Relaxed structures from a DFT study of these cases:
- the reaction Mo(PhEt)2 → Mo(PhEt)* + PhEt (Mo(PhEt)2 = bis(ethylbenzene)molybdenum) on amorphous Al2O3 with 7.2 OH per nm²
- the reaction O-H* + Mo(PhEt)2 → O-Mo(PhEt)(PhEt·H)* (Mo(PhEt)2 = bis(ethylbenzene)molybdenum) on amorphous Al2O3 with 7.2 OH per nm²
- bis(ethylbenzene)molybdenum adsorbed on amorphous Al2O3 with 7.2 OH per nm²

They can include metastable forms and reference structures, such as a clean host or a free molecule. Learned potentials proposed many of the starting structures, and made any amorphous part.

A slab (Al72C16H48MoO122), relaxed in r2SCAN+rVV10 with the first 104 atoms held:
259
Lattice="14.9465 0 0 -0.4733 14.8365 0 0 0 35" pbc="T T F"
H 10.179 3.767 6
H 2.469 11.185 6
H 1.038 0.044 6.198
H 8.275 7.462 6.198
H 3.041 3.541 6.731
H 10.277 10.959 6.731
O 0.355 0.411 6.761
O 10.582 3.503 6.828
O 7.592 7.829 6.761
O 2.872 10.921 6.828
H 12.92 3.476 7.071
H 5.21 10.894 7.071
O 3.419 3.941 7.52
O 10.655 11.36 7.52
H 5.532 0.909 7.611
H 12.769 8.327 7.611
O 12.959 4.206 7.703
H 6.51 6.627 7.696
O 5.249 11.624 7.703
H 13.746 14.045 7.696
O 0.908 3.279 7.923
O 9.609 5.759 7.856
O 8.144 10.697 7.923
O 1.899 13.177 7.856
O 2.869 1.349 8.008
O 5.553 1.782 8.013
O 10.106 8.767 8.008
O 12.79 9.2 8.013
O 9.796 0.95 8.106
Al 0.861 1.464 8.097
Al 9.611 2.621 8.104
O 7.967 3.343 8.13
Al 11.228 4.802 8.081
O 2.086 8.368 8.106
Al 8.097 8.882 8.097
Al 1.901 10.039 8.104
O 0.257 10.761 8.13
Al 3.518 12.22 8.081
O 6.422 5.827 8.281
O 13.659 13.245 8.281
Al 8.092 5.105 8.485
Al 0.382 12.523 8.485
Al 4.02 2.601 8.626
O 11.853 6.381 8.639
Al 11.257 10.019 8.626
O 4.143 13.8 8.639
O 14.058 1.818 8.656
O 6.348 9.236 8.656
Al 2.06 4.405 8.78
Al 10.14 7.227 8.85
Al 9.296 11.824 8.78
Al 2.43 14.646 8.85
Al 14.329 3.702 8.858
Al 6.62 11.12 8.858
O 3.364 5.818 9.201
O 10.6 13.236 9.201
Al 6.812 2.434 9.336
O 10.482 3.667 9.326
Al 14.048 9.853 9.336
O 2.772 11.086 9.326
Al 10.332 0.011 9.432
O 1.192 0.202 9.424
Al 2.622 7.429 9.432
O 8.428 7.62 9.424
O 5.396 3.583 9.509
O 0.506 5.039 9.528
Al 5.085 5.312 9.5
O 12.633 11.001 9.509
O 7.743 12.458 9.528
Al 12.322 12.73 9.5
O 2.82 3.28 9.972
O 10.057 10.698 9.972
Al 12.64 7.015 10.114
Al 4.93 14.433 10.114
O 6.635 0.832 10.174
Al 13.199 1.684 10.16
O 8.344 5.219 10.245
O 13.872 8.251 10.174
Al 5.489 9.102 10.16
O 0.634 12.638 10.245
O 11.574 0.961 10.329
O 3.864 8.38 10.329
O 13.266 3.426 10.36
O 5.556 10.844 10.36
O 3.74 0.205 10.503
O 10.977 7.623 10.503
O 8.234 2.634 10.619
O 0.524 10.052 10.619
Al 7.493 6.852 10.739
O 1.411 7.275 10.674
Al -0.216 14.27 10.739
O 8.648 14.694 10.674
Al 9.451 3.925 10.782
Al 1.741 11.344 10.782
O 5.783 6.028 10.955
O 13.02 13.446 10.955
O 13.334 5.786 11.122
O 5.624 13.205 11.122
Al 0.322 5.853 11.183
Al 7.559 13.271 11.183
O 14.385 0.993 11.252
O 6.675 8.411 11.252
Al 7.978 1.094 11.604
Al 0.268 8.512 11.604
Al 2.665 3.56 11.64
Al 9.896 10.968 11.641
Al 12.515 4.331 11.696
Al 4.806 11.744 11.697
O 3.016 11.846 11.936
O 10.711 4.454 11.954
Al 2.943 0.415 12.092
Al 11.056 0.902 12.087
Al 10.181 7.823 12.09
Al 3.327 8.341 12.095
O 1.13 4.363 12.209
O 8.622 6.929 12.214
O 8.362 11.788 12.193
O 0.889 14.407 12.198
O 4.018 4.329 12.496
O 11.242 11.74 12.501
O 9.556 1.694 12.567
O 2.833 2.114 12.588
O 0.146 6.913 12.624
O 1.824 9.12 12.592
O 10.056 9.514 12.582
O 7.376 14.338 12.62
O 12.374 2.009 12.684
Al 5.185 5.747 12.686
O 4.652 9.449 12.673
Al 12.428 13.139 12.678
O 6.658 1.709 12.778
O 13.868 9.117 12.767
Al 13.976 1.207 12.904
Al 6.241 8.648 12.897
O 3.728 6.913 13.063
O 10.945 14.312 13.065
O 11.384 7.183 13.18
O 3.686 14.654 13.185
O 6.649 4.765 13.333
O 13.88 12.145 13.346
O 12.712 4.508 13.505
O 6.236 7.058 13.53
O 4.993 11.925 13.511
O 13.453 14.442 13.501
Al 7.822 6.279 13.711
Al 0.111 13.653 13.678
Al 5.455 0.785 13.775
Al 10.849 4.846 13.807
Al 12.677 8.191 13.776
Al 3.115 12.214 13.802
Al 6.654 3.113 13.85
Al 0.703 3.806 13.893
Al 13.922 10.497 13.896
Al 7.923 11.243 13.871
O 14.499 2.474 13.988
Al 3.669 3.39 14.023
O 6.788 9.906 13.967
Al 10.908 10.813 14.03
O 1.515 12.735 14.203
Al 9.485 2.047 14.308
O 9.123 5.155 14.341
Al 0.355 6.869 14.33
Al 1.729 9.485 14.348
Al 7.581 14.282 14.323
O 5.071 2.438 14.521
Al 12.561 2.762 14.454
O 10.805 3.159 14.537
O 12.29 9.843 14.52
Al 4.85 10.186 14.468
O 3.09 10.551 14.567
H 8.699 4.243 14.662
O 8.089 2.933 14.814
O 2.074 3.054 14.818
O 0.127 5.182 14.811
O 9.293 10.52 14.793
O 7.352 12.608 14.801
O 9.494 0.328 14.879
O 3.928 5.053 14.901
Al 3.505 6.964 14.939
O 13.629 7.187 14.912
O 8.553 7.437 14.943
O 1.811 7.727 14.883
O 11.152 12.472 14.922
Al 10.732 14.377 14.924
O 5.926 14.627 14.924
O 1.131 0.022 14.996
O 0.278 10.152 14.959
Al 13.178 5.413 15.081
Al 5.452 12.84 15.084
O 12.311 1.067 15.191
O 4.627 8.491 15.188
O 11.402 5.728 15.338
O 3.703 13.135 15.369
Al 8.78 9.034 15.646
Al 2.053 13.785 15.648
Al 1.496 1.583 15.679
O 13.117 3.768 15.938
H 3.983 4.982 15.869
Al 9.875 6.488 15.853
O 5.431 11.19 15.938
H 11.093 12.4 15.89
H 5.099 8.319 16.01
H 12.598 0.978 16.109
H 0.997 11.898 16.222
H 13.925 3.374 16.325
O 10.286 8.265 16.344
H 6.234 10.803 16.341
O 2.906 0.651 16.45
H 13.251 12.593 16.593
H 3.779 0.943 16.718
O 3.595 6.628 16.698
O 10.757 14.077 16.697
H 11.024 8.607 16.847
O 7.599 9.568 16.808
O 1.249 12.637 16.805
O 0.337 2.169 16.852
H 12.285 10.41 17.097
H 1.571 9.67 17.215
H 10.182 14.615 17.241
O 9.199 5.832 17.291
H 3.211 7.266 17.3
H 14.3 8.894 17.253
H 3.348 11.366 17.269
H 14.412 14.633 17.328
H 9.287 4.899 17.478
H 0.539 7.622 17.494
H 7.437 9.012 17.573
C 13.451 12.729 17.65
H 0.66 2.533 17.677
H 10.44 11.944 17.948
C 14.637 8.13 17.957
H 13.838 7.395 18.076
C 1.796 10.191 18.139
C 14.101 13.916 18.078
H 9.998 10.245 18.194
C 12.154 10.617 18.166
C 3.081 10.967 18.245
C 10.708 11.025 18.474
H 3.932 10.34 18.565
C 13.095 11.716 18.555
H 12.403 9.7 18.708
Mo 0.46 12.095 18.745
H 3.349 13.014 19.132
C 2.787 12.089 19.201
C 0.066 8.723 19.308
C 1.034 9.875 19.259
C -0.451 14.113 19.406
H 10.588 11.213 19.544
H 0.507 0.19 19.72
H 0.534 7.946 19.927
H 14.117 9.03 19.858
C 13.466 11.931 19.916
C 14.179 13.083 20.338
C 1.174 10.725 20.402
C 2.057 11.842 20.361
H 13.25 11.149 20.636
H 2.056 12.542 21.189
H 0.589 10.526 21.291
H 14.478 13.183 21.374

A slab (Al72C8H38MoO122), relaxed in r2SCAN+rVV10 with the first 104 atoms held:
241
Lattice="14.9465 0 0 -0.4733 14.8365 0 0 0 35" pbc="T T F"
H 10.179 3.767 6
H 2.469 11.185 6
H 1.038 0.044 6.198
H 8.275 7.462 6.198
H 3.041 3.541 6.731
H 10.277 10.959 6.731
O 0.355 0.411 6.761
O 10.582 3.503 6.828
O 7.592 7.829 6.761
O 2.872 10.921 6.828
H 12.92 3.476 7.071
H 5.21 10.894 7.071
O 3.419 3.941 7.52
O 10.655 11.36 7.52
H 5.532 0.909 7.611
H 12.769 8.327 7.611
O 12.959 4.206 7.703
H 6.51 6.627 7.696
O 5.249 11.624 7.703
H 13.746 14.045 7.696
O 0.908 3.279 7.923
O 9.609 5.759 7.856
O 8.144 10.697 7.923
O 1.899 13.177 7.856
O 2.869 1.349 8.008
O 5.553 1.782 8.013
O 10.106 8.767 8.008
O 12.79 9.2 8.013
O 9.796 0.95 8.106
Al 0.861 1.464 8.097
Al 9.611 2.621 8.104
O 7.967 3.343 8.13
Al 11.228 4.802 8.081
O 2.086 8.368 8.106
Al 8.097 8.882 8.097
Al 1.901 10.039 8.104
O 0.257 10.761 8.13
Al 3.518 12.22 8.081
O 6.422 5.827 8.281
O 13.659 13.245 8.281
Al 8.092 5.105 8.485
Al 0.382 12.523 8.485
Al 4.02 2.601 8.626
O 11.853 6.381 8.639
Al 11.257 10.019 8.626
O 4.143 13.8 8.639
O 14.058 1.818 8.656
O 6.348 9.236 8.656
Al 2.06 4.405 8.78
Al 10.14 7.227 8.85
Al 9.296 11.824 8.78
Al 2.43 14.646 8.85
Al 14.329 3.702 8.858
Al 6.62 11.12 8.858
O 3.364 5.818 9.201
O 10.6 13.236 9.201
Al 6.812 2.434 9.336
O 10.482 3.667 9.326
Al 14.048 9.853 9.336
O 2.772 11.086 9.326
Al 10.332 0.011 9.432
O 1.192 0.202 9.424
Al 2.622 7.429 9.432
O 8.428 7.62 9.424
O 5.396 3.583 9.509
O 0.506 5.039 9.528
Al 5.085 5.312 9.5
O 12.633 11.001 9.509
O 7.743 12.458 9.528
Al 12.322 12.73 9.5
O 2.82 3.28 9.972
O 10.057 10.698 9.972
Al 12.64 7.015 10.114
Al 4.93 14.433 10.114
O 6.635 0.832 10.174
Al 13.199 1.684 10.16
O 8.344 5.219 10.245
O 13.872 8.251 10.174
Al 5.489 9.102 10.16
O 0.634 12.638 10.245
O 11.574 0.961 10.329
O 3.864 8.38 10.329
O 13.266 3.426 10.36
O 5.556 10.844 10.36
O 3.74 0.205 10.503
O 10.977 7.623 10.503
O 8.234 2.634 10.619
O 0.524 10.052 10.619
Al 7.493 6.852 10.739
O 1.411 7.275 10.674
Al -0.216 14.27 10.739
O 8.648 14.694 10.674
Al 9.451 3.925 10.782
Al 1.741 11.344 10.782
O 5.783 6.028 10.955
O 13.02 13.446 10.955
O 13.334 5.786 11.122
O 5.624 13.205 11.122
Al 0.322 5.853 11.183
Al 7.559 13.271 11.183
O 14.385 0.993 11.252
O 6.675 8.411 11.252
Al 7.978 1.094 11.604
Al 0.268 8.512 11.604
Al 2.627 3.543 11.633
Al 9.903 10.969 11.643
Al 12.527 4.322 11.695
Al 4.8 11.746 11.702
O 10.727 4.472 11.932
O 2.997 11.879 11.953
Al 2.937 0.41 12.087
Al 11.059 0.927 12.088
Al 10.172 7.826 12.081
Al 3.329 8.339 12.08
O 1.104 4.38 12.189
O 8.614 6.944 12.201
O 8.366 11.778 12.204
O 0.908 14.348 12.212
O 3.979 4.327 12.453
O 11.239 11.753 12.512
O 9.562 1.714 12.578
O 2.773 2.094 12.571
O 0.14 6.925 12.623
O 1.832 9.123 12.57
O 10.073 9.513 12.579
O 7.384 14.331 12.617
O 12.375 2.053 12.663
Al 5.159 5.727 12.716
O 4.645 9.462 12.665
Al 12.427 13.167 12.692
O 6.731 1.715 12.847
O 13.85 9.113 12.758
Al 13.969 1.245 12.901
Al 6.23 8.651 12.895
O 3.698 6.92 13.055
O 10.97 14.343 13.069
O 3.697 14.619 13.146
O 11.36 7.155 13.183
O 6.681 4.753 13.302
O 13.86 12.183 13.347
O 12.729 4.551 13.506
O 6.21 7.056 13.518
O 4.99 11.941 13.513
O 13.478 14.492 13.541
Al 7.792 6.279 13.671
Al 0.122 13.72 13.725
Al 5.453 0.778 13.755
Al 10.895 4.918 13.762
Al 12.657 8.185 13.766
Al 13.869 10.518 13.84
Al 3.119 12.273 13.814
Al 6.644 3.13 13.93
Al 0.686 3.853 13.876
Al 7.926 11.236 13.886
O 14.499 2.515 13.967
Al 3.681 3.436 14.007
O 6.779 9.905 13.977
Al 10.896 10.83 14.049
Al 9.519 2.07 14.323
O 9.161 5.211 14.266
Al 0.348 6.884 14.329
Al 1.768 9.469 14.318
O 1.39 12.568 14.315
Al 7.586 14.287 14.321
O 5.034 2.422 14.44
Al 12.566 2.803 14.462
O 10.816 3.217 14.51
O 12.277 9.838 14.511
Al 4.841 10.205 14.466
O 3.084 10.587 14.542
H 8.77 4.294 14.58
H 0.973 11.678 14.649
O 2.083 3.17 14.783
O 4.189 5.11 14.783
O 0.115 5.212 14.814
O 0.351 10.32 14.801
O 9.29 10.477 14.812
O 7.359 12.609 14.805
O 1.374 0.065 14.922
O 9.494 0.348 14.874
O 8.148 3.024 14.858
Al 3.522 6.966 14.933
O 13.625 7.218 14.916
O 8.513 7.439 14.912
O 1.799 7.749 14.881
O 11.141 12.483 14.92
Al 10.735 14.399 14.938
O 5.923 14.618 14.902
Al 13.18 5.438 15.11
Al 5.455 12.852 15.088
O 12.294 1.112 15.176
O 4.61 8.511 15.182
O 3.677 13.186 15.326
O 11.397 5.766 15.354
Al 1.568 1.671 15.653
H 4.59 5.002 15.665
Al 8.71 9.012 15.672
Al 9.801 6.426 15.771
O 13.123 3.796 15.944
O 5.393 11.217 15.941
H 11.159 12.436 15.894
Al 2.192 13.986 15.896
H 5.046 8.363 16.031
H 12.629 0.997 16.075
H 13.929 3.401 16.344
O 3.05 0.92 16.397
H 6.186 10.821 16.358
O 10.103 8.135 16.533
H 5.755 1.237 16.674
O 0.332 2.21 16.75
O 3.585 6.579 16.654
O 10.808 14.092 16.692
O 7.478 9.552 16.773
H 4.512 3.428 16.889
O 8.975 5.385 16.935
H 3.692 1.257 17.032
Mo 7.54 3.633 17.024
H 10.896 8.47 16.952
H 3.119 7.138 17.275
O 1.462 13.279 17.272
H 10.277 14.621 17.287
C 6.073 1.988 17.385
C 5.403 3.24 17.483
H 1.673 12.389 17.548
H 0.272 1.801 17.614
H 7.481 9.271 17.688
H 8.836 5.667 17.841
H 7.8 0.835 18.037
C 7.252 1.767 18.145
C 5.892 4.263 18.35
H 5.384 5.22 18.382
C 7.751 2.787 19.016
C 7.044 4.018 19.144
H 9.704 1.944 19.174
C 9.026 2.558 19.779
H 7.425 4.789 19.809
H 9.536 3.514 19.941
H 8.283 0.91 20.978
C 8.774 1.874 21.124
H 9.707 1.703 21.667
H 8.121 2.484 21.75

A slab (Al72C8H38MoO122), relaxed in r2SCAN+rVV10 with the first 104 atoms held:
241
Lattice="14.9465 0 0 -0.4733 14.8365 0 0 0 35" pbc="T T F"
H 10.179 3.767 6
H 2.469 11.185 6
H 1.038 0.044 6.198
H 8.275 7.462 6.198
H 3.041 3.541 6.731
H 10.277 10.959 6.731
O 0.355 0.411 6.761
O 10.582 3.503 6.828
O 7.592 7.829 6.761
O 2.872 10.921 6.828
H 12.92 3.476 7.071
H 5.21 10.894 7.071
O 3.419 3.941 7.52
O 10.655 11.36 7.52
H 5.532 0.909 7.611
H 12.769 8.327 7.611
O 12.959 4.206 7.703
H 6.51 6.627 7.696
O 5.249 11.624 7.703
H 13.746 14.045 7.696
O 0.908 3.279 7.923
O 9.609 5.759 7.856
O 8.144 10.697 7.923
O 1.899 13.177 7.856
O 2.869 1.349 8.008
O 5.553 1.782 8.013
O 10.106 8.767 8.008
O 12.79 9.2 8.013
O 9.796 0.95 8.106
Al 0.861 1.464 8.097
Al 9.611 2.621 8.104
O 7.967 3.343 8.13
Al 11.228 4.802 8.081
O 2.086 8.368 8.106
Al 8.097 8.882 8.097
Al 1.901 10.039 8.104
O 0.257 10.761 8.13
Al 3.518 12.22 8.081
O 6.422 5.827 8.281
O 13.659 13.245 8.281
Al 8.092 5.105 8.485
Al 0.382 12.523 8.485
Al 4.02 2.601 8.626
O 11.853 6.381 8.639
Al 11.257 10.019 8.626
O 4.143 13.8 8.639
O 14.058 1.818 8.656
O 6.348 9.236 8.656
Al 2.06 4.405 8.78
Al 10.14 7.227 8.85
Al 9.296 11.824 8.78
Al 2.43 14.646 8.85
Al 14.329 3.702 8.858
Al 6.62 11.12 8.858
O 3.364 5.818 9.201
O 10.6 13.236 9.201
Al 6.812 2.434 9.336
O 10.482 3.667 9.326
Al 14.048 9.853 9.336
O 2.772 11.086 9.326
Al 10.332 0.011 9.432
O 1.192 0.202 9.424
Al 2.622 7.429 9.432
O 8.428 7.62 9.424
O 5.396 3.583 9.509
O 0.506 5.039 9.528
Al 5.085 5.312 9.5
O 12.633 11.001 9.509
O 7.743 12.458 9.528
Al 12.322 12.73 9.5
O 2.82 3.28 9.972
O 10.057 10.698 9.972
Al 12.64 7.015 10.114
Al 4.93 14.433 10.114
O 6.635 0.832 10.174
Al 13.199 1.684 10.16
O 8.344 5.219 10.245
O 13.872 8.251 10.174
Al 5.489 9.102 10.16
O 0.634 12.638 10.245
O 11.574 0.961 10.329
O 3.864 8.38 10.329
O 13.266 3.426 10.36
O 5.556 10.844 10.36
O 3.74 0.205 10.503
O 10.977 7.623 10.503
O 8.234 2.634 10.619
O 0.524 10.052 10.619
Al 7.493 6.852 10.739
O 1.411 7.275 10.674
Al -0.216 14.27 10.739
O 8.648 14.694 10.674
Al 9.451 3.925 10.782
Al 1.741 11.344 10.782
O 5.783 6.028 10.955
O 13.02 13.446 10.955
O 13.334 5.786 11.122
O 5.624 13.205 11.122
Al 0.322 5.853 11.183
Al 7.559 13.271 11.183
O 14.385 0.993 11.252
O 6.675 8.411 11.252
Al 7.978 1.094 11.604
Al 0.268 8.512 11.604
Al 2.629 3.544 11.633
Al 9.903 10.969 11.644
Al 12.526 4.322 11.695
Al 4.8 11.746 11.702
O 10.727 4.472 11.932
O 2.997 11.879 11.953
Al 2.937 0.41 12.087
Al 11.059 0.927 12.087
Al 10.171 7.825 12.081
Al 3.33 8.339 12.081
O 1.105 4.38 12.189
O 8.614 6.944 12.201
O 8.366 11.778 12.204
O 0.908 14.348 12.212
O 3.981 4.328 12.457
O 11.239 11.752 12.512
O 9.561 1.714 12.577
O 2.774 2.094 12.57
O 0.141 6.925 12.623
O 1.832 9.123 12.57
O 10.072 9.512 12.579
O 7.384 14.332 12.616
O 12.374 2.053 12.662
Al 5.16 5.729 12.712
O 4.646 9.462 12.665
Al 12.427 13.167 12.692
O 6.727 1.715 12.844
O 13.85 9.113 12.757
Al 13.967 1.245 12.9
Al 6.23 8.652 12.895
O 3.699 6.919 13.056
O 10.969 14.342 13.068
O 3.695 14.619 13.147
O 11.36 7.154 13.182
O 6.676 4.755 13.305
O 13.86 12.182 13.347
O 12.728 4.552 13.506
O 6.21 7.057 13.518
O 4.99 11.941 13.513
O 13.477 14.491 13.541
Al 7.792 6.28 13.672
Al 0.121 13.719 13.726
Al 5.45 0.779 13.756
Al 10.894 4.919 13.762
Al 12.657 8.184 13.766
Al 13.869 10.517 13.841
Al 3.119 12.273 13.813
Al 6.642 3.129 13.926
Al 0.686 3.852 13.877
Al 7.926 11.236 13.886
O 14.496 2.515 13.966
Al 3.679 3.436 14.012
O 6.78 9.905 13.978
Al 10.896 10.83 14.05
Al 9.52 2.07 14.323
O 9.16 5.211 14.265
Al 0.347 6.883 14.329
Al 1.768 9.468 14.318
O 1.39 12.567 14.315
Al 7.585 14.287 14.321
O 5.034 2.424 14.443
Al 12.565 2.804 14.461
O 10.815 3.217 14.509
O 12.277 9.838 14.511
Al 4.841 10.206 14.467
O 3.084 10.587 14.542
H 8.768 4.293 14.576
H 0.973 11.678 14.649
O 2.08 3.165 14.783
O 4.167 5.106 14.795
O 0.115 5.211 14.814
O 0.35 10.319 14.801
O 9.29 10.477 14.813
O 7.359 12.609 14.805
O 1.372 0.063 14.924
O 9.494 0.347 14.872
O 8.148 3.024 14.852
Al 3.521 6.967 14.935
O 13.624 7.218 14.916
O 8.511 7.439 14.912
O 1.798 7.748 14.881
O 11.141 12.483 14.921
Al 10.734 14.399 14.938
O 5.922 14.618 14.9
Al 13.179 5.438 15.111
Al 5.454 12.852 15.088
O 12.292 1.112 15.176
O 4.61 8.511 15.182
O 3.676 13.185 15.327
O 11.396 5.767 15.355
Al 1.567 1.669 15.657
H 4.536 5.004 15.691
Al 8.708 9.012 15.672
Al 9.799 6.425 15.772
O 13.122 3.796 15.944
O 5.393 11.217 15.941
H 11.159 12.437 15.894
Al 2.191 13.984 15.897
H 5.051 8.361 16.028
H 12.62 1 16.078
H 13.927 3.401 16.345
O 3.05 0.918 16.398
H 6.186 10.82 16.357
O 10.1 8.135 16.534
H 5.749 1.235 16.658
O 3.591 6.582 16.657
O 10.806 14.094 16.692
O 0.332 2.209 16.753
O 7.475 9.55 16.773
H 4.545 3.44 16.938
O 8.972 5.383 16.934
H 10.897 8.47 16.948
H 3.693 1.252 17.033
Mo 7.571 3.602 17.03
H 3.137 7.144 17.285
O 1.46 13.276 17.272
H 10.27 14.619 17.285
C 6.091 1.964 17.38
C 5.441 3.224 17.516
H 0.261 1.788 17.612
H 1.676 12.389 17.551
H 7.5 9.298 17.696
H 8.835 5.659 17.842
H 7.81 0.77 17.973
C 7.28 1.709 18.11
C 5.957 4.215 18.404
H 5.462 5.177 18.474
C 7.813 2.701 18.992
H 9.762 1.839 19.079
C 7.121 3.936 19.169
C 9.101 2.435 19.72
H 7.523 4.685 19.847
H 9.623 3.381 19.904
H 8.367 0.752 20.875
C 8.874 1.704 21.045
H 9.817 1.503 21.557
H 8.244 2.298 21.709
